Relaxed structures: Fm-3m NaCl(110) on I41/a SrAu2O4(110)

4 cells of NaCl(110) on 2 of SrAu2O4(110), with [1-12] along [1-11]; the film is strained by +3.6% and −1.3% in the plane and −0.8% along its normal. The learned potential PET-MAD placed the film on the substrate, for up to three pairs of terminations. DFT then relaxed up to 6 Å on each side of the interface, with the rest of the substrate held and the rest of the film rigid, and the same atoms of each slab alone.

The interface (36 Au, 40 Cl, 40 Na, 72 O and 18 Sr atoms), relaxed in r2SCAN+rVV10:
206
Lattice="6.7145 0 0 -2.0689 13.2686 0 0 0 51.84" pbc="T T F"
Au 0.878 2.784 6.575
Au -0.156 9.419 6.575
O 2.273 1.51 6.895
O 1.238 8.145 6.895
O 5.891 2.565 7.321
O 4.857 9.199 7.321
Sr 5.562 6.555 7.725
Sr 4.528 13.19 7.725
O 4.19 0.117 7.957
O 3.156 6.751 7.957
O 4.472 4.502 8.377
O 3.438 11.136 8.377
Au 3.2 1.682 8.649
Au 2.166 8.316 8.649
Au 2.604 4.982 8.685
Au 1.57 11.617 8.685
O 0.694 5.542 9.162
O -0.34 12.176 9.162
O 2.1 3.187 9.417
O 1.065 9.821 9.417
Sr 6.158 3.355 9.731
Sr 5.124 9.99 9.731
O -0.01 0.774 10.085
O -1.044 7.408 10.085
O 4.2 1.76 10.386
O 3.166 8.395 10.386
Au 1.671 0.002 10.846
Au 0.637 6.636 10.846
Au 5.03 0.007 10.887
Au 3.995 6.641 10.887
O 4.813 4.882 11.407
O 3.778 11.516 11.407
O 2.309 5.877 11.659
O 1.274 12.511 11.659
Sr 2.825 3.318 11.907
Sr 1.791 9.952 11.907
O 0.241 3.437 12.249
O -0.793 10.071 12.249
O 1.606 1.11 12.537
O 0.572 7.744 12.537
Au -0.259 1.659 13.045
Au -0.776 4.976 13.045
Au -1.293 8.293 13.045
Au -1.81 11.61 13.045
O 4.591 2.207 13.553
O 3.556 8.841 13.553
O 4.922 6.515 13.841
O 3.887 13.149 13.841
Sr 3.357 0 14.137
Sr 2.323 6.634 14.137
O 2.841 4.085 14.432
O 1.807 10.719 14.432
O 0.332 5.075 14.721
O -0.702 11.71 14.721
Au 1.161 3.317 15.229
Au 4.519 3.317 15.229
Au 0.127 9.952 15.229
Au 3.484 9.952 15.229
O 1.991 1.559 15.736
O 0.956 8.193 15.736
O 6.196 2.55 16.025
O 5.162 9.184 16.025
Sr 0 0 16.32
Sr -1.034 6.634 16.32
O 4.116 0.119 16.616
O 3.081 6.754 16.616
O 4.446 4.427 16.904
O 3.412 11.062 16.904
Au 3.099 1.659 17.412
Au 2.581 4.976 17.412
Au 2.064 8.293 17.412
Au 1.547 11.61 17.412
O 0.716 5.524 17.92
O -0.318 12.159 17.92
O 2.082 3.198 18.208
O 1.047 9.832 18.208
Sr -0.517 3.317 18.504
Sr -1.552 9.952 18.504
O 0.001 0.768 18.799
O -1.033 7.402 18.799
O 4.207 1.758 19.088
O 3.172 8.393 19.088
Au 1.679 0 19.595
Au 5.036 0 19.595
Au 0.644 6.634 19.595
Au 4.001 6.634 19.595
O 4.831 4.876 20.103
O 3.796 11.51 20.103
O 2.322 5.867 20.392
O 1.287 12.501 20.392
Sr 1.799 9.946 20.643
Sr 2.829 3.317 20.693
O 0.203 3.433 21.021
O -0.765 10.092 20.966
O 1.559 1.124 21.252
O 0.6 7.728 21.284
Au -1.261 8.308 21.737
Au 6.399 1.653 21.776
Au 5.917 4.98 21.804
Au 4.898 11.611 21.755
O 3.591 8.889 22.133
O 4.537 2.171 22.316
O 3.821 13.127 22.522
O 4.94 6.552 22.577
Sr 1.188 13.242 22.819
Sr 2.341 6.637 22.974
O 1.776 10.772 23.087
O 2.758 4.054 23.188
O 0.299 5.084 23.513
O -0.771 11.718 23.465
Au 3.472 10.013 23.785
Au 1.071 3.297 23.982
Au 4.455 3.33 23.992
Au 0.153 10.024 23.989
O 1.749 1.431 24.274
O 5.155 9.204 24.549
O 1.068 8.361 24.677
O 6.112 2.512 24.793
Sr 4.214 13.084 24.941
Sr 5.618 6.717 25.064
O 3.103 6.799 25.409
O 1.65 13.215 25.392
O 4.399 4.516 25.538
O 2.988 10.767 25.576
Au 2.817 1.687 25.912
Au 2.659 8.627 25.938
Na 5.772 3.456 26.949
Na 1.473 11.571 27.022
Na 3.084 5.438 27.09
Cl 4.49 8.614 27.451
Cl 0.494 5.575 27.6
Cl 3.757 12.823 27.886
Cl 3.392 2.506 28.028
Na 1.181 0.992 28.356
Na -0.393 7.357 29.522
Na 4.14 10.573 29.506
Cl 1.759 9.114 29.561
Cl 0.162 12.324 29.581
Cl 4.064 5.667 29.673
Cl -0.259 2.558 29.781
Na 1.807 4.265 29.837
Na 4.374 0.748 29.876
Na 2.988 7.475 31.464
Cl 5.268 9.062 31.546
Cl 3.01 2.411 31.627
Na 5.217 4.164 31.641
Na 0.883 10.644 31.599
Na 0.802 0.742 31.709
Cl 0.743 5.813 31.675
Cl 3.248 12.335 31.665
Na 4.098 0.767 33.593
Cl -0.357 2.426 33.593
Na 1.902 4.085 33.593
Cl 4.162 5.743 33.593
Na -0.293 7.402 33.593
Cl 1.966 9.06 33.593
Na 4.225 10.719 33.593
Cl -0.23 12.378 33.593
Na 0.741 0.767 35.541
Cl 3 2.426 35.541
Na 5.26 4.085 35.541
Cl 0.805 5.743 35.541
Na 3.064 7.402 35.541
Cl -1.391 9.06 35.541
Na 0.868 10.719 35.541
Cl 3.127 12.378 35.541
Na 4.098 0.767 37.489
Cl -0.357 2.426 37.489
Na 1.902 4.085 37.489
Cl 4.162 5.743 37.489
Na -0.293 7.402 37.489
Cl 1.966 9.06 37.489
Na 4.225 10.719 37.489
Cl -0.23 12.378 37.489
Na 0.741 0.767 39.437
Cl 3 2.426 39.437
Na 5.26 4.085 39.437
Cl 0.805 5.743 39.437
Na 3.064 7.402 39.437
Cl -1.391 9.06 39.437
Na 0.868 10.719 39.437
Cl 3.127 12.378 39.437
Na 4.096 0.769 41.355
Cl -0.354 2.427 41.399
Na 1.9 4.086 41.355
Cl 4.164 5.745 41.399
Na -0.296 7.403 41.355
Cl 1.968 9.062 41.399
Na 4.223 10.72 41.355
Cl -0.228 12.379 41.399
Cl 3.005 2.43 43.315
Cl 0.809 5.747 43.315
Cl -1.387 9.064 43.315
Cl 3.132 12.381 43.315
Na 0.748 0.773 43.407
Na 5.266 4.09 43.407
Na 3.071 7.407 43.407
Na 0.875 10.724 43.407
Na 4.103 0.772 45.103
Na 1.908 4.089 45.103
Na -0.288 7.406 45.103
Na 4.23 10.723 45.103
Cl -0.351 2.429 45.297
Cl 4.168 5.747 45.297
Cl 1.972 9.064 45.297
Cl -0.224 12.381 45.297

The strained slab of Fm-3m NaCl(110) alone (40 Cl and 40 Na atoms), relaxed in r2SCAN+rVV10:
80
Lattice="6.7145 0 0 -2.0689 13.2686 0 0 0 30.72" pbc="T T F"
Cl 2.989 2.446 6.577
Cl 0.794 5.764 6.58
Cl -1.401 9.078 6.578
Cl 3.115 12.396 6.578
Na 0.721 0.785 6.769
Na 5.246 4.105 6.769
Na 3.051 7.421 6.769
Na 0.855 10.738 6.768
Na 4.085 0.789 8.465
Na 1.89 4.106 8.461
Na -0.305 7.423 8.466
Na 4.214 10.738 8.461
Cl -0.371 2.446 8.562
Cl 4.149 5.764 8.563
Cl 1.954 9.081 8.562
Cl -0.242 12.398 8.561
Na 0.728 0.788 10.522
Cl 2.988 2.445 10.479
Na 5.245 4.104 10.522
Cl 0.792 5.761 10.481
Na 3.048 7.42 10.524
Cl -1.403 9.079 10.482
Na 0.854 10.74 10.523
Cl 3.115 12.396 10.481
Na 4.086 0.786 12.44
Cl -0.369 2.444 12.44
Na 1.89 4.103 12.44
Cl 4.149 5.761 12.44
Na -0.306 7.42 12.44
Cl 1.954 9.079 12.44
Na 4.213 10.737 12.44
Cl -0.242 12.396 12.44
Na 0.729 0.786 14.387
Cl 2.988 2.444 14.387
Na 5.247 4.103 14.387
Cl 0.792 5.761 14.387
Na 3.051 7.42 14.387
Cl -1.404 9.079 14.387
Na 0.856 10.737 14.387
Cl 3.115 12.396 14.387
Na 4.086 0.786 16.335
Cl -0.369 2.444 16.335
Na 1.89 4.103 16.335
Cl 4.149 5.761 16.335
Na -0.306 7.42 16.335
Cl 1.954 9.079 16.335
Na 4.213 10.737 16.335
Cl -0.242 12.396 16.335
Na 0.729 0.786 18.283
Cl 2.988 2.444 18.283
Na 5.247 4.103 18.283
Cl 0.792 5.761 18.283
Na 3.051 7.42 18.283
Cl -1.404 9.079 18.283
Na 0.856 10.737 18.283
Cl 3.115 12.396 18.283
Na 4.084 0.787 20.201
Cl -0.367 2.446 20.245
Na 1.888 4.104 20.201
Cl 4.152 5.763 20.245
Na -0.308 7.421 20.201
Cl 1.956 9.08 20.245
Na 4.211 10.739 20.201
Cl -0.24 12.397 20.245
Cl 2.992 2.448 22.161
Cl 0.796 5.765 22.161
Cl -1.399 9.083 22.161
Cl 3.119 12.4 22.161
Na 0.736 0.791 22.253
Na 5.254 4.108 22.253
Na 3.058 7.426 22.253
Na 0.862 10.743 22.253
Na 4.091 0.79 23.95
Na 1.895 4.108 23.95
Na -0.301 7.425 23.95
Na 4.218 10.742 23.95
Cl -0.363 2.448 24.143
Cl 4.155 5.765 24.143
Cl 1.959 9.082 24.143
Cl -0.236 12.399 24.143
